Relaxed structures from a DFT study of an ordered monolayer of the thiol C18H38S (R-SH → RS* + H*, R = octadecyl, H* on a surface anion) on bare monoclinic HfO2(-111)

They can include metastable forms, forms that only their symmetry keeps from distorting, and reference structures, such as a clean host or a free molecule. Many lattices were held, and may come from another functional. Learned potentials proposed many of the starting structures, and made any amorphous part.

A slab (36 C, 76 H, 12 Hf, 24 O and 2 S atoms), relaxed in rev-vdW-DF2 with the first 12 atoms held:
150
Lattice="6.2653 3.6776 0 -5.6051 3.6776 0 0 0 54" pbc="T T F"
O -3.946 3.174 1
O 4.985 4.093 1.448
O -1.22 4.177 1.553
Hf -2.428 2.306 1.904
O 2.559 4.306 1.949
O 1.771 1.988 2.136
Hf 3.791 2.556 2.16
Hf 0.645 3.773 2.445
Hf -5.026 3.994 2.425
O 0.221 5.776 2.943
O -0.571 2.208 3.154
O -3.358 3.061 3.492
O 3.724 2.884 4.13
O 1.028 3.841 4.502
O 0.234 0.274 4.732
Hf -0.112 5.701 5.036
Hf -0.284 2.249 5.304
O -1.38 4.103 5.26
O -2.227 1.677 5.545
Hf -3.342 3.496 5.491
Hf 2.763 3.787 5.743
O 1.784 1.814 6.068
O 1.623 5.605 6.264
O 4.523 2.943 6.6
O -0.264 2.613 7.348
O -3.026 3.543 7.665
O 2.418 3.666 7.835
Hf 1.464 1.7 8.218
Hf 2.03 5.623 8.48
Hf 4.499 3.213 8.562
O 0.031 5.071 8.637
O -5.348 3.765 8.658
Hf -1.268 3.502 8.916
O -2.207 1.532 9.11
O -2.357 5.384 9.282
O 0.448 2.598 9.866
H 0.954 3.26 10.416
S 1.899 5.217 11.025
H -0.451 5.799 11.107
H 0.61 7.24 11.091
C 0.473 6.236 11.53
H -2.712 2.648 11.695
H 1.678 1.081 11.805
H 3.007 2.239 11.843
S -1.76 3.67 11.812
C -2.968 4.985 12.298
H -0.719 1.102 12.969
H 4.097 3.785 12.977
C 0.356 6.35 13.04
C 5.107 3.871 13.422
H -0.047 5.412 13.461
H 1.367 6.469 13.473
C 2.479 1.463 13.816
H 0.612 2.588 13.753
H 2.055 3.593 13.757
C 1.618 2.681 14.205
H -3.564 4.221 14.243
H -2.127 5.24 14.277
H -1.565 2.519 14.839
H 3.205 5.266 14.843
C 4.995 4.063 14.926
C -2.051 1.637 15.297
H -0.254 0.44 15.363
H 4.523 3.175 15.385
C 1.482 2.87 15.726
H -0.318 4.083 15.691
H 1.177 5.017 15.701
C 0.694 4.123 16.138
H 1.002 1.977 16.167
H 2.491 2.917 16.178
H -3.95 3.059 16.73
H -2.442 3.974 16.739
C -2.173 1.832 16.801
H -1.161 1.866 17.248
C -2.939 3.091 17.183
H 3.6 4.625 17.249
H -1.213 5.549 17.624
H 0.294 6.463 17.632
C 0.567 4.311 17.657
H 0.073 3.425 18.097
H 1.579 4.339 18.106
C -0.2 5.575 18.069
H 0.765 0.826 18.634
H 2.272 1.742 18.639
C -3.063 3.276 18.69
H -3.557 2.389 19.13
H -2.051 3.304 19.138
C -3.828 4.534 19.082
H 3.499 3.317 19.555
H 5.003 4.235 19.557
C -0.323 5.762 19.587
C 4.514 3.346 19.998
H -0.816 4.875 20.028
H 0.689 5.791 20.035
H -0.122 2.261 20.547
H 1.382 3.182 20.547
C 1.659 1.038 20.592
C 0.892 2.294 20.991
H -4.436 3.827 21.032
H -2.932 4.746 21.037
H -2.157 2.006 21.481
C 4.395 3.534 21.515
H 2.607 4.759 21.486
C 3.623 4.793 21.925
H 3.906 2.646 21.958
H 5.409 3.567 21.959
C 0.778 2.476 22.501
H -1.007 3.696 22.464
H 0.495 4.62 22.459
H 0.292 1.586 22.944
H 1.794 2.509 22.942
C 0.009 3.731 22.905
H -3.046 3.45 23.403
C 3.509 4.982 23.442
H 1.72 6.202 23.411
H -1.741 1.34 23.882
C -3.53 2.561 23.85
H 3.024 4.092 23.887
C -0.099 3.911 24.417
H -1.882 5.133 24.386
H -0.38 6.054 24.378
C -0.866 5.167 24.825
H -0.584 3.021 24.858
H 0.918 3.943 24.853
H 0.175 0.304 25.304
H 1.675 1.226 25.292
C -3.645 2.76 25.365
H -2.631 2.802 25.807
C -4.418 4.023 25.751
H 2.134 5.553 25.819
H 2.854 2.907 26.282
H 4.358 3.821 26.27
C -0.976 5.357 26.337
C 3.865 2.945 26.727
H -1.468 4.474 26.787
H 0.039 5.389 26.778
H 0.793 2.714 27.142
H -0.715 1.804 27.152
C -4.546 4.25 27.26
C 0.291 1.85 27.612
H -5.045 3.378 27.724
H -3.537 4.291 27.712
C 3.757 3.144 28.237
H 3.203 4.063 28.49
H 3.238 2.296 28.712
H 4.754 3.215 28.698
C 0.15 2.1 29.113
H -0.411 3.028 29.311
H -0.384 1.276 29.611
H 1.135 2.198 29.597

A slab (36 C, 76 H, 12 Hf, 24 O and 2 S atoms), relaxed in rev-vdW-DF2 with the first 12 atoms held:
150
Lattice="6.2653 3.6776 0 -5.6051 3.6776 0 0 0 54" pbc="T T F"
O -3.946 3.174 1
O 4.985 4.093 1.448
O -1.22 4.177 1.553
Hf -2.428 2.306 1.904
O 2.559 4.306 1.949
O 1.771 1.988 2.136
Hf 3.791 2.556 2.16
Hf 0.645 3.773 2.445
Hf -5.026 3.994 2.425
O 0.221 5.776 2.943
O -0.571 2.208 3.154
O -3.358 3.061 3.492
O 3.731 2.899 4.13
O 1.038 3.858 4.505
O 0.227 0.272 4.741
Hf -0.108 5.701 5.028
O -1.389 4.1 5.195
Hf -0.292 2.261 5.31
Hf -3.341 3.511 5.489
O -2.223 1.671 5.576
Hf 2.758 3.783 5.755
O 1.768 1.828 6.054
O 1.624 5.616 6.299
O 4.485 2.844 6.609
O -0.236 2.741 7.336
O -2.985 3.6 7.62
O 2.396 3.682 7.842
Hf 1.475 1.742 8.214
Hf 4.526 3.209 8.547
O -5.36 3.797 8.47
Hf 2.059 5.688 8.463
O -2.165 1.488 8.934
Hf -1.295 3.52 8.932
O 0.134 5.118 8.96
O -2.337 5.412 9.298
O 0.372 2.535 9.858
H 0.827 3.018 10.597
S -3.156 2.841 10.818
H 2.122 1.406 11.582
H 0.616 0.477 11.703
C -3.904 4.117 11.899
H 3.343 2.79 12.45
S 1.334 4.157 12.398
H 3.645 4.543 12.428
C 3.044 3.75 12.902
H 0.743 3.168 13.117
H -1.734 2.838 13.324
C -3.64 3.864 13.389
H -1.591 4.593 13.386
H -4.186 2.957 13.705
C -2.167 3.74 13.796
H 1.509 1.025 13.955
H -0.989 0.741 14.379
C 3.225 3.738 14.412
H -0.494 6.339 14.371
C 4.691 3.585 14.814
H 2.821 4.677 14.834
H 2.628 2.921 14.856
H -0.098 2.584 15.319
C -1.969 3.676 15.316
H 0.095 4.339 15.323
H -2.566 2.84 15.729
C -0.509 3.518 15.753
H -2.387 4.592 15.777
H 0.668 0.549 16.329
C 4.876 3.562 16.33
H 1.139 6.151 16.331
H 4.274 2.739 16.76
H 4.46 4.493 16.763
C 0.726 7.084 16.762
H 1.553 2.385 17.267
C -0.313 3.487 17.272
H 1.754 4.138 17.255
H -0.916 2.667 17.707
C 1.149 3.323 17.697
H -0.718 4.42 17.711
H -3.294 4.036 18.267
H 2.766 5.961 18.284
C 0.907 7.067 18.278
H -0.159 0.649 18.706
C -3.903 3.224 18.71
H 0.297 6.252 18.714
H 3.212 2.199 19.217
C 1.351 3.309 19.215
H 3.421 3.951 19.194
C 2.812 3.141 19.641
H 0.951 4.248 19.645
H 0.745 2.497 19.659
H -1.858 2.102 20.232
C -3.714 3.215 20.225
H -1.647 3.854 20.212
H -4.114 4.157 20.65
C -2.258 3.045 20.656
H 1.939 6.083 20.668
H 5.08 3.773 21.143
C 3.01 3.135 21.158
H -0.738 5.699 21.164
H 2.399 2.328 21.606
C 4.468 2.964 21.588
H 2.613 4.078 21.582
H -0.214 1.929 22.188
C -2.071 3.039 22.172
H -0.004 3.68 22.166
H -2.684 2.23 22.615
C -0.616 2.871 22.609
H -2.473 3.981 22.593
C 4.662 2.957 23.105
H -5.14 3.598 23.091
H 0.916 5.524 23.113
H 4.262 3.899 23.529
H -1.553 5.825 23.55
C 0.515 6.467 23.536
H 1.422 1.756 24.145
C -0.434 2.866 24.126
H 1.632 3.507 24.117
H -0.838 3.809 24.545
H -1.047 2.058 24.567
C 1.021 2.7 24.564
H -3.492 3.428 25.026
H 2.567 5.355 25.052
C 0.708 6.462 25.053
H 5.913 3.726 25.476
H 0.1 5.652 25.499
C 2.167 6.297 25.477
H 3.277 3.35 26.037
C 1.216 2.7 26.081
H -2.529 5.276 26.066
H 0.613 1.889 26.532
C 2.679 2.539 26.495
H 0.815 3.642 26.503
H -1.826 3.268 26.927
H -2.025 1.518 26.957
C -3.885 2.617 26.992
C -2.417 2.458 27.39
H -4.282 3.557 27.421
H 1.784 5.482 27.45
H 4.961 3.197 27.928
C 2.905 2.538 28.008
H -0.837 5.123 27.951
H 2.508 3.477 28.44
C -1.227 6.059 28.394
H 2.313 1.724 28.469
C -2.194 2.46 28.901
H -1.128 2.342 29.156
H -2.544 3.402 29.351
H 3.518 5.317 29.385
C -0.98 6.052 29.901
H 0.092 5.936 30.131
H 4.284 3.313 30.366
H -1.517 5.224 30.391

A slab (36 C, 76 H, 12 Hf, 24 O and 2 S atoms), relaxed in rev-vdW-DF2 with the first 12 atoms held:
150
Lattice="6.2653 3.6776 0 -5.6051 3.6776 0 0 0 54" pbc="T T F"
O -3.946 3.174 1
O 4.985 4.093 1.448
O -1.22 4.177 1.553
Hf -2.428 2.306 1.904
O 2.559 4.306 1.949
O 1.771 1.988 2.136
Hf 3.791 2.556 2.16
Hf 0.645 3.773 2.445
Hf -5.026 3.994 2.425
O 0.221 5.776 2.943
O -0.571 2.208 3.154
O -3.358 3.061 3.492
O 3.732 2.893 4.134
O 1.037 3.853 4.51
O 0.229 0.27 4.741
Hf -0.13 5.714 5.059
O -1.396 4.106 5.201
Hf -0.286 2.263 5.291
Hf -3.335 3.515 5.474
O -2.226 1.68 5.565
Hf 2.806 3.755 5.765
O 1.763 1.829 6.045
O 1.627 5.594 6.277
O 4.508 2.877 6.666
O -0.272 2.714 7.324
O -3.033 3.573 7.606
O 2.395 3.676 7.853
Hf 1.433 1.729 8.181
Hf 1.957 5.657 8.327
O -5.384 3.784 8.489
Hf 4.464 3.264 8.766
O 0.078 5.073 8.847
Hf -1.318 3.528 8.906
O -2.423 1.629 9.201
O -2.403 5.366 9.221
O 0.315 2.466 9.862
H 0.036 1.716 10.453
H 1.862 6.203 11.167
S 5.186 3.377 11.318
H 0.671 4.877 11.266
S -2.167 3.969 11.525
H -1.608 5.242 11.645
C 0.939 5.863 11.679
H -1.312 1.957 12.325
H -0.068 3.196 12.371
C -1.117 2.997 12.633
H 1.764 3.663 13.133
H 3.134 4.752 13.197
C 1.199 5.764 13.188
H 1.614 6.725 13.548
C 2.117 4.603 13.601
H 0.222 5.652 13.695
C -1.333 3.118 14.134
H -0.891 1.03 14.348
H 0.524 2.065 14.428
H -2.404 3.02 14.382
H -1.008 4.104 14.511
C -0.526 1.985 14.769
H 2.598 2.279 15.09
C 2.181 4.407 15.123
H 4.038 3.287 15.187
H 1.151 4.307 15.517
C 3.005 3.191 15.568
H 2.589 5.321 15.599
C -0.542 1.895 16.288
H -4.333 4.405 16.338
H 0.458 7.12 16.296
C 0.245 0.67 16.75
H -1.584 1.835 16.656
H -0.113 2.813 16.732
C 3.045 2.994 17.089
H -2.228 4.53 17.081
H -0.747 5.485 17.121
H 2.011 2.927 17.479
C -1.774 5.433 17.533
H 3.482 3.893 17.565
H -3.491 2.966 18.221
H 1.281 5.707 18.206
C 0.321 0.492 18.261
H 0.791 1.384 18.717
H 5.564 4.123 18.682
C 1.759 6.596 18.66
H -1.399 3.111 19.059
H 0.096 4.042 19.069
C -1.698 5.257 19.054
C -0.925 4.01 19.496
H -2.724 5.215 19.469
H -1.233 6.155 19.504
H 2.159 4.258 20.118
H 3.658 5.188 20.123
C 1.869 6.402 20.169
H -3.914 3.613 20.619
C 2.643 5.147 20.565
H 0.853 6.362 20.608
H -0.543 1.698 21.018
H 0.958 2.62 21.011
C -0.83 3.845 21.016
C -0.059 2.594 21.449
H -1.85 3.81 21.445
H -0.353 4.741 21.455
H 3.036 2.818 22.05
H 4.539 3.741 22.045
C 2.756 4.964 22.077
H -3.023 2.177 22.518
C 3.525 3.71 22.488
H 1.74 4.933 22.518
H 1.829 1.191 22.942
H 0.322 0.279 22.952
C 0.051 2.427 22.966
C 0.815 1.169 23.385
H -0.964 2.402 23.407
H 0.542 3.318 23.402
C 3.638 3.538 24.002
H -1.69 5.071 23.975
H -0.186 5.991 23.975
H 2.623 3.514 24.444
H 4.128 4.43 24.435
C -1.201 5.96 24.417
C 0.933 0.995 24.901
H -2.9 3.432 24.861
H 1.855 6.203 24.873
H -0.08 0.974 25.347
H 1.43 1.882 25.335
C -3.912 3.411 25.31
H -0.821 3.629 25.864
H 0.688 4.538 25.863
C -1.085 5.773 25.931
C -0.321 4.506 26.318
H 3.507 2.066 26.376
H 5.016 2.98 26.377
H -2.023 1.977 26.75
C -3.786 3.223 26.823
H 2.73 4.755 26.759
C 3.236 5.628 27.207
H -4.796 3.2 27.277
H -3.28 4.101 27.266
H 0.051 2.141 27.717
H 1.57 3.033 27.71
C -0.187 4.286 27.826
C 0.568 3.002 28.179
H -1.194 4.259 28.284
H 0.324 5.154 28.282
C 3.362 5.429 28.716
H 3.912 4.505 28.962
H -2.37 2.593 29.185
H 2.371 5.366 29.191
C 0.718 2.759 29.68
H 1.263 1.822 29.88
H -0.264 2.683 30.173
H 1.272 3.577 30.166

A slab (18 C, 38 H, 12 Hf, 24 O and 1 S atoms), relaxed in rev-vdW-DF2 with the first 12 atoms held:
93
Lattice="6.2653 3.6776 0 -5.6051 3.6776 0 0 0 54" pbc="T T F"
O -3.946 3.174 1
O 4.985 4.093 1.448
O -1.22 4.177 1.553
Hf -2.428 2.306 1.904
O 2.559 4.306 1.949
O 1.771 1.988 2.136
Hf 3.791 2.556 2.16
Hf 0.645 3.773 2.445
Hf -5.026 3.994 2.425
O 0.221 5.776 2.943
O -0.571 2.208 3.154
O -3.358 3.061 3.492
O 3.732 2.903 4.131
O 1.038 3.854 4.504
O 0.227 0.275 4.742
Hf -0.109 5.701 5.03
O -1.391 4.1 5.193
Hf -0.291 2.265 5.31
Hf -3.344 3.509 5.486
O -2.219 1.672 5.579
Hf 2.762 3.785 5.757
O 1.769 1.83 6.058
O 1.626 5.612 6.283
O 4.483 2.841 6.613
O -0.229 2.758 7.339
O -2.985 3.6 7.613
O 2.407 3.683 7.853
Hf 1.479 1.737 8.201
O -5.363 3.806 8.432
Hf 2.056 5.687 8.464
Hf 4.525 3.207 8.557
O -2.136 1.505 8.919
Hf -1.31 3.516 8.925
O 0.13 5.11 8.943
O -2.345 5.397 9.292
O 0.383 2.557 9.893
H 0.895 3.116 10.508
S -3.296 2.748 10.809
H 5.663 3.679 10.803
H 1.372 1.194 11.552
H 3.326 3.582 11.802
C 0.446 7.077 11.804
C -4.353 3.823 11.855
H 0.375 5.975 11.883
H -1.155 1.469 12.665
C 3.737 3.48 12.827
H 0.949 3.684 12.781
C 5.154 4.058 12.849
H -3.965 3.722 12.882
H 3.775 2.393 13.04
H 2.764 5.252 13.573
C 1.372 3.612 13.805
H -1.427 3.778 13.84
C 2.794 4.172 13.808
H 5.594 3.921 13.856
H 1.395 2.531 14.047
H 0.392 5.408 14.507
H 3.21 4.095 14.833
C 0.445 4.336 14.781
C -0.968 3.757 14.85
H -3.752 3.89 14.965
H -0.914 2.687 15.133
H -1.945 5.563 15.539
H 0.897 4.31 15.793
C -1.869 4.499 15.839
H -0.443 0.396 16.026
C -3.272 3.904 15.963
H -3.197 2.844 16.274
H 1.366 2.046 16.63
H -1.385 4.504 16.836
C 1.43 0.983 16.937
C 0.02 0.397 17.033
H 3.503 4.244 17.081
H 0.743 6.688 17.334
H -0.957 2.211 17.696
H -3.711 4.667 17.943
C -0.893 1.149 18.001
C 3.964 4.236 18.089
H 1.192 4.372 18.131
H 4.03 3.17 18.38
H -3.282 2.363 18.775
H -0.433 1.153 19.01
C 1.641 4.383 19.145
C 3.049 4.974 19.066
H -1.167 4.527 19.166
H 1.703 3.322 19.457
H 0.652 6.197 19.778
H 3.507 4.964 20.075
C 0.712 5.14 20.096
C -0.694 4.542 20.162
H -0.667 3.501 20.526
H -1.351 5.117 20.835
H 1.159 5.151 21.107

A slab (18 C, 38 H, 12 Hf, 24 O and 1 S atoms), relaxed in rev-vdW-DF2 with the first 12 atoms held:
93
Lattice="6.2653 3.6776 0 -5.6051 3.6776 0 0 0 54" pbc="T T F"
O -3.946 3.174 1
O 4.985 4.093 1.448
O -1.22 4.177 1.553
Hf -2.428 2.306 1.904
O 2.559 4.306 1.949
O 1.771 1.988 2.136
Hf 3.791 2.556 2.16
Hf 0.645 3.773 2.445
Hf -5.026 3.994 2.425
O 0.221 5.776 2.943
O -0.571 2.208 3.154
O -3.358 3.061 3.492
O 3.731 2.901 4.131
O 1.038 3.855 4.504
O 0.228 0.273 4.741
Hf -0.107 5.7 5.029
O -1.391 4.101 5.198
Hf -0.291 2.263 5.309
Hf -3.344 3.508 5.488
O -2.221 1.673 5.577
Hf 2.76 3.785 5.757
O 1.769 1.826 6.06
O 1.626 5.612 6.292
O 4.491 2.853 6.607
O -0.223 2.755 7.332
O -3.001 3.597 7.621
O 2.403 3.673 7.85
Hf 1.474 1.741 8.212
Hf 4.523 3.193 8.549
O -5.354 3.796 8.515
Hf 2.061 5.674 8.476
O -2.137 1.488 8.907
Hf -1.309 3.523 8.915
O 0.128 5.093 8.899
O -2.342 5.395 9.292
O 0.354 2.564 9.896
H 0.108 1.892 10.559
S -3.196 2.733 10.818
H 5.799 3.469 10.91
H 1.54 1.202 11.592
H 3.476 3.542 11.904
C -4.191 3.829 11.902
C 0.618 7.04 11.931
H 0.602 5.952 12.132
H -1.019 1.483 12.676
C 3.901 3.484 12.927
H 1.116 3.659 12.88
H -3.755 3.752 12.913
C 5.31 4.082 12.921
H 3.961 2.406 13.177
H 2.91 5.263 13.632
H -0.518 0.343 13.937
C 1.537 3.613 13.904
H -1.263 3.781 13.941
C 2.954 4.189 13.894
H 1.578 2.538 14.17
H 0.555 5.412 14.602
H 3.374 4.144 14.919
C 0.61 4.341 14.879
C -0.803 3.762 14.95
H -3.588 3.896 15.062
H -0.748 2.692 15.235
H -1.78 5.568 15.64
H 1.061 4.319 15.891
C -1.705 4.504 15.939
H -0.279 0.388 16.132
C -3.108 3.909 16.06
H -3.033 2.847 16.368
H 1.526 2.047 16.73
H -1.222 4.507 16.936
C 1.594 0.985 17.037
C 0.187 0.395 17.138
H 3.669 4.236 17.189
H 0.913 6.687 17.442
H -0.792 2.209 17.798
H -3.543 4.669 18.042
C -0.726 1.147 18.106
C 4.131 4.233 18.196
H 1.357 4.371 18.24
H 4.198 3.168 18.492
H -3.116 2.361 18.877
H -0.266 1.155 19.114
C 3.216 4.973 19.172
C 1.807 4.382 19.253
H -1.001 4.523 19.284
H 1.871 3.321 19.564
H 0.818 6.195 19.888
H 3.674 4.967 20.181
C 0.88 5.138 20.207
C -0.524 4.537 20.279
H -0.493 3.496 20.641
H -1.179 5.11 20.955
H 1.331 5.151 21.216

A slab (18 C, 38 H, 12 Hf, 24 O and 1 S atoms), relaxed in rev-vdW-DF2 with the first 12 atoms held:
93
Lattice="6.2653 3.6776 0 -5.6051 3.6776 0 0 0 54" pbc="T T F"
O -3.946 3.174 1
O 4.985 4.093 1.448
O -1.22 4.177 1.553
Hf -2.428 2.306 1.904
O 2.559 4.306 1.949
O 1.771 1.988 2.136
Hf 3.791 2.556 2.16
Hf 0.645 3.773 2.445
Hf -5.026 3.994 2.425
O 0.221 5.776 2.943
O -0.571 2.208 3.154
O -3.358 3.061 3.492
O 3.732 2.912 4.129
O 1.037 3.847 4.499
O 0.232 0.281 4.737
Hf -0.11 5.702 5.033
O -1.391 4.103 5.196
Hf -0.283 2.264 5.295
Hf -3.346 3.507 5.489
O -2.208 1.679 5.592
Hf 2.763 3.794 5.754
O 1.775 1.831 6.069
O 1.627 5.609 6.263
O 4.486 2.86 6.609
O -0.199 2.796 7.326
O -2.985 3.582 7.625
O 2.436 3.698 7.86
Hf 1.505 1.738 8.214
O 0.24 0.146 8.418
Hf 2.056 5.684 8.501
Hf 4.52 3.225 8.556
Hf -1.269 3.515 8.869
O 0.111 5.133 8.87
O -2.132 1.54 9.027
O -2.326 5.377 9.284
O 0.412 2.607 9.871
H -0.15 0.238 10.725
H 0.35 2.069 10.682
S -3.705 2.656 10.913
H 3.861 3.277 11.474
C -5.211 3.46 11.574
H 0.033 5.237 11.727
H 0.696 0.599 12.252
C 0.108 6.18 12.3
H 1.518 2.926 12.427
C 4.327 3.125 12.47
H 4.418 4.14 12.902
H -2.301 4.944 12.916
C 3.378 2.292 13.328
H 0.536 5.913 13.283
H -0.796 2.588 13.399
C 1.981 2.904 13.434
H 2.065 3.966 13.734
H 1.09 1.081 14.208
H -1.796 5.864 14.343
C 1.074 2.168 14.42
H -3.143 2.332 14.422
C -0.371 2.664 14.422
H -0.392 3.742 14.673
H -1.244 0.818 15.14
C -1.26 1.895 15.399
H 1.494 2.27 15.44
C -2.707 2.386 15.44
H 0.793 5.721 15.479
H -2.724 3.457 15.72
H 2.701 4.199 16.13
H -0.825 1.965 16.415
C 2.69 5.269 16.416
H -1.517 5.395 16.51
C 1.245 5.76 16.49
H 1.233 6.829 16.782
H 0.39 3.89 17.168
H 3.142 5.313 17.428
H 1.779 1.446 17.539
C 0.376 4.958 17.459
C -1.07 5.449 17.523
H 4.521 2.844 17.799
H -1.947 3.593 18.212
H -0.527 1.126 18.49
C -1.947 4.663 18.498
H 0.823 5 18.473
C 2.22 1.498 18.554
H 2.224 2.572 18.827
H -4.259 3.329 19.276
C -0.126 1.222 19.517
C -4.282 4.408 19.527
H -1.501 4.706 19.512
H -0.145 2.304 19.749
H -0.373 6.742 20.277
H 4.189 4.501 20.43
C 5.232 4.147 20.491
H -3.87 4.492 20.553
H -0.694 0.603 21.532
